Relaxed point defects in CdZn4S5 (I-4)

Each is one defect in a periodic cell, named by the atoms that it adds and removes. Nearby atoms may have rearranged, and its site needn't be the most stable one. Unless it was free, the lattice is the bulk crystal's, which may come from another functional.

P in place of one S atom (Cd5PS24Zn20, charge +1), relaxed in r2SCAN+rVV10:
50
Lattice="0 8.6253 -5.4709 8.6253 0 -5.4709 -4.3127 -4.3127 -8.2063" pbc="T T T"
Zn 1.686 3.457 -16.338
S 3.4 2.448 -15.094
S -0.026 4.335 -15.028
S 5.165 5.911 -15.032
Zn 2.543 0.748 -13.75
Zn -0.857 2.631 -13.681
Cd 4.33 4.017 -13.381
S 4.204 -0.18 -12.367
S 0.917 1.787 -12.442
S 2.495 -3.444 -12.187
S -2.478 3.439 -12.22
S 2.483 5.217 -12.157
P 6.467 3.19 -11.839
Zn 4.662 1.693 -11.225
Zn 3.417 -1.804 -10.856
Cd 0.002 -0.009 -10.935
Zn -3.357 1.8 -10.855
Zn 1.557 3.457 -10.948
Zn -1.701 5.174 -10.917
Zn 3.408 6.944 -10.887
Zn 6.997 5.237 -10.84
S 6.803 1.711 -10.226
S -3.442 -2.486 -9.777
S 3.257 2.503 -9.686
S 5.232 6.181 -9.651
S -0.055 4.316 -9.536
S 1.799 -0.969 -9.444
S -1.772 0.929 -9.413
Zn -2.645 -0.883 -8.267
Zn 7.828 2.843 -8.297
Cd 4.299 4.309 -8.267
Cd -4.291 -4.251 -8.209
Zn 0.828 -2.641 -8.152
Zn 2.664 0.792 -8.249
Zn 0.863 5.991 -8.223
Zn -0.759 2.588 -8.137
Zn 5.782 -1.319 -7.919
S 1.091 1.852 -6.97
S -0.978 -1.805 -6.913
S -0.893 6.825 -6.926
S 4.321 -0.016 -6.832
S 6.098 3.302 -6.837
S 2.523 5.277 -6.78
Cd 0.019 0.069 -5.59
Zn 5.209 1.663 -5.453
Zn 1.77 3.511 -5.489
S 3.429 2.488 -4.224
S 0.166 4.492 -4.085
S 1.735 -0.885 -4.014
Zn 2.628 0.868 -2.76

P in place of one S atom (Cd5PS24Zn20, charge +3), loosely relaxed in r2SCAN+rVV10:
50
Lattice="0 8.6253 -5.4709 8.6253 0 -5.4709 -4.3127 -4.3127 -8.2063" pbc="T T T"
Zn 1.862 3.837 -16.081
S 3.387 2.45 -15.198
S -0.069 4.351 -15.072
S 5.192 6.045 -15.078
Zn -0.854 2.648 -13.701
Zn 2.614 0.895 -13.644
Cd 4.159 4.277 -13.615
S 0.903 1.859 -12.454
S 2.257 5.405 -12.363
S 4.327 0.024 -12.294
S 2.559 -3.392 -12.223
S -2.475 3.399 -12.231
P 4.941 3.573 -11.251
Zn 1.502 3.642 -11.126
Zn 3.426 6.888 -11.073
Cd -0.07 0.071 -11.004
Zn -1.767 5.19 -10.967
Zn 3.497 -1.687 -10.918
Zn -3.386 1.745 -10.949
Zn 5.476 1.333 -10.839
Zn 7.404 5.488 -10.766
S 5.182 5.434 -10.193
S 3.392 2.725 -10.012
S -3.323 -2.451 -9.703
S 1.785 -0.861 -9.567
S -0.043 4.404 -9.593
S -1.843 0.973 -9.417
S 7.005 0.806 -9.347
Zn -0.429 2.461 -8.552
Zn 0.644 -2.473 -8.323
Zn 0.947 6.022 -8.26
Cd -4.221 -4.238 -8.244
Zn 6.029 -0.969 -8.202
Zn -2.644 -0.843 -8.205
Zn 7.814 2.627 -8.156
Zn 2.586 0.536 -8.001
Cd 4.31 4.17 -8.028
S -0.812 6.836 -6.985
S -1.008 -1.76 -6.907
S 1.022 1.832 -6.949
S 4.426 -0.027 -6.811
S 2.514 5.266 -6.759
S 6.208 3.372 -6.689
Cd 0.122 -0.067 -5.474
Zn 1.784 3.496 -5.486
Zn 5.215 1.703 -5.429
S 3.434 2.514 -4.24
S 0.125 4.264 -4.053
S 1.961 -0.949 -4.022
Zn 2.625 0.902 -2.813

P in place of one S atom (Cd5PS24Zn20, atomic moments summing to 0.6 μB), relaxed in r2SCAN+rVV10:
50
Lattice="0 8.6253 -5.4709 8.6253 0 -5.4709 -4.3127 -4.3127 -8.2063" pbc="T T T"
Zn 1.684 3.462 -16.408
S 3.395 2.465 -15.157
S 5.261 6.126 -15.138
S 0.001 4.314 -15.039
Zn 2.637 0.827 -13.683
Zn -0.856 2.618 -13.682
Cd 4.325 4.278 -13.711
S 0.939 1.814 -12.433
S 4.308 -0.037 -12.301
S 2.494 -3.399 -12.207
S -2.485 3.388 -12.205
S 2.536 5.218 -12.204
P 6.192 3.37 -12.146
Cd 0.018 -0.013 -10.967
Zn 5.116 1.714 -10.959
Zn 1.695 3.447 -10.951
Zn -1.672 5.177 -10.957
Zn 6.931 5.177 -10.951
Zn 3.459 -1.716 -10.938
Zn -3.432 1.68 -10.938
Zn 3.467 6.944 -10.937
S -3.38 -2.487 -9.687
S 3.351 2.469 -9.652
S 5.239 6.156 -9.663
S 0.025 4.338 -9.606
S 1.823 -0.946 -9.473
S -1.793 0.91 -9.49
S 6.789 0.943 -9.486
Cd -4.295 -4.297 -8.206
Zn 0.875 -2.635 -8.197
Zn -2.623 -0.845 -8.216
Zn 6.003 -0.836 -8.203
Zn 2.582 0.842 -8.198
Zn 7.782 2.629 -8.215
Zn -0.892 2.68 -8.249
Cd 4.312 4.309 -8.224
Zn 0.854 6.008 -8.204
S -0.91 -1.815 -6.954
S 0.883 1.835 -6.951
S -0.915 6.84 -6.947
S 4.298 0.007 -6.844
S 6.133 3.376 -6.75
S 2.496 5.238 -6.742
Cd -0.009 0.009 -5.468
Zn 5.175 1.687 -5.477
Zn 1.684 3.457 -5.487
S 3.387 2.483 -4.227
S 0.013 4.322 -4.104
S 1.819 -0.921 -4.007
Zn 2.63 0.855 -2.741

P in place of one S atom (Cd5PS24Zn20, charge +2, atomic moments summing to 0.6 μB), relaxed in r2SCAN+rVV10:
50
Lattice="0 8.6253 -5.4709 8.6253 0 -5.4709 -4.3127 -4.3127 -8.2063" pbc="T T T"
Zn 1.662 3.42 -16.402
S 3.385 2.422 -15.141
S 5.225 6.113 -15.13
S 0 4.312 -15.04
Cd 3.982 4.379 -13.824
Cd 4.318 -4.278 -13.671
Zn 2.507 0.781 -13.732
Zn -0.862 2.636 -13.685
S 4.188 -0.182 -12.414
S 0.896 1.797 -12.426
S 2.489 -3.446 -12.185
S -2.471 3.45 -12.22
S 2.443 5.24 -12.123
P 6.508 3.051 -11.674
Zn 4.691 1.579 -11.176
Zn 3.367 -1.749 -10.904
Cd -0.007 -0.017 -10.941
Zn -3.34 1.817 -10.873
Zn 1.57 3.429 -10.939
Zn -1.672 5.166 -10.93
Zn 3.428 6.96 -10.881
Zn 7.056 5.189 -10.831
S 6.884 1.655 -10.104
S -3.421 -2.52 -9.747
S 3.298 2.508 -9.694
S 5.248 6.127 -9.705
S -0.063 4.298 -9.511
S 1.791 -0.947 -9.431
S -1.804 0.903 -9.414
Zn -2.643 -0.919 -8.258
Zn 0.805 -2.637 -8.173
Zn 2.635 0.83 -8.241
Zn -0.753 2.511 -8.207
Zn 7.87 2.844 -8.223
Cd 4.308 4.317 -8.239
Zn 0.87 5.976 -8.201
Zn 5.802 -1.258 -7.883
S -0.967 -1.809 -6.919
S 1.046 1.88 -6.923
S -0.895 6.789 -6.913
S 4.294 0.009 -6.826
S 6.108 3.319 -6.818
S 2.527 5.267 -6.764
Cd 0.089 -0.007 -5.573
Zn 5.216 1.676 -5.453
Zn 1.796 3.531 -5.439
S 3.436 2.47 -4.211
S 1.771 -0.914 -3.977
S 0.191 4.476 -4.045
Zn 2.643 0.858 -2.741

P in place of one S atom (Cd10PS49Zn40, charge -1), relaxed in r2SCAN+rVV10:
100
Lattice="-8.6253 -8.6253 -5.4709 -12.938 4.3127 -2.7354 8.6253 0 -10.9418" pbc="T T T"
Zn -3.441 -6.939 -16.394
Zn -6.943 -5.155 -16.402
Zn -10.309 -3.451 -16.413
S -5.233 -6.121 -15.142
S -12.005 -2.503 -15.129
S -3.377 -2.487 -15.146
S -8.626 -4.299 -15.027
S -0.007 -4.336 -15.025
S -1.812 -7.711 -14.916
S -6.808 -0.921 -14.94
Zn -9.481 -6.005 -13.679
Zn -0.843 -6.008 -13.664
Cd -12.934 -4.329 -13.663
Cd -4.295 -4.305 -13.669
Zn -7.766 -2.614 -13.663
Zn 0.887 -2.586 -13.702
Zn -11.234 -0.871 -13.654
Zn -2.602 -0.849 -13.675
Zn -5.99 0.855 -13.678
Cd -4.312 4.309 -13.673
S -7.697 -6.806 -12.416
S -0.94 -1.852 -12.402
S -9.542 -1.836 -12.383
S -7.69 1.813 -12.408
S 0.937 1.858 -12.399
S -4.308 -0.004 -12.303
S 4.33 0.02 -12.279
S -11.105 -5.251 -12.194
S -2.487 -5.254 -12.193
S -14.761 -3.397 -12.2
S -6.128 -3.387 -12.197
S 2.488 -3.412 -12.16
S -2.488 3.39 -12.195
Zn 3.469 -1.688 -10.951
Cd 0.017 -0.007 -10.991
Zn -3.452 -6.957 -10.941
Zn -15.555 -5.194 -10.935
Zn -6.933 -5.175 -10.941
Zn -10.305 -3.475 -10.924
Zn -1.69 -3.465 -10.935
Zn -13.788 -1.703 -10.935
Zn -5.159 -1.686 -10.927
Cd -8.612 -0.001 -10.924
Zn -3.45 1.683 -10.936
Zn -6.93 3.441 -10.934
S -5.234 -6.153 -9.684
S -13.849 -6.108 -9.664
S -12.003 -2.488 -9.677
S -3.383 -2.498 -9.667
S -5.232 2.477 -9.671
S -17.246 -4.316 -9.566
S -8.612 -4.323 -9.565
S 0 -4.324 -9.565
S -15.414 -0.938 -9.466
S -6.792 -0.931 -9.455
S 1.826 -0.926 -9.476
S -10.447 0.93 -9.469
S -1.799 0.92 -9.484
Zn -5.994 -7.78 -8.203
Zn -9.474 -6.004 -8.19
Cd -12.928 -4.304 -8.188
Cd -4.308 -4.328 -8.202
Zn -16.4 -2.624 -8.195
Zn -7.758 -2.629 -8.179
Zn 0.864 -2.626 -8.212
Zn -11.227 -0.861 -8.203
Zn -2.618 -0.848 -8.21
Zn -5.995 0.85 -8.175
Zn 2.625 0.856 -8.219
Zn -9.472 2.621 -8.198
S -9.548 -1.819 -6.951
S -0.916 -1.828 -6.951
S -7.689 -6.81 -6.937
S -18.179 -1.815 -6.937
S -7.707 1.828 -6.949
S -12.914 -0.004 -6.835
S -4.288 -0.005 -6.844
S 4.308 -0.004 -6.848
S -11.104 -5.237 -6.716
S -14.759 -3.374 -6.719
S -6.119 -3.404 -6.74
S -11.118 3.383 -6.736
Zn -6.949 -5.151 -5.466
Zn -1.662 -3.466 -5.467
Zn -10.282 -3.444 -5.466
Zn -13.787 -1.679 -5.459
Cd -0.009 -0.002 -5.465
Zn -12.081 1.687 -5.454
Zn -3.472 1.678 -5.455
Zn -5.201 -1.662 -5.417
Cd -8.542 -0.039 -5.404
S -3.342 -2.5 -4.223
S -13.873 2.493 -4.208
P -6.785 -0.936 -3.977
S -10.459 0.933 -4.001
S -1.823 0.928 -3.987
Zn -6.027 0.813 -2.766
Cd -4.33 -4.271 -2.738
Zn -2.651 -0.858 -2.731
Zn -9.479 2.606 -2.729
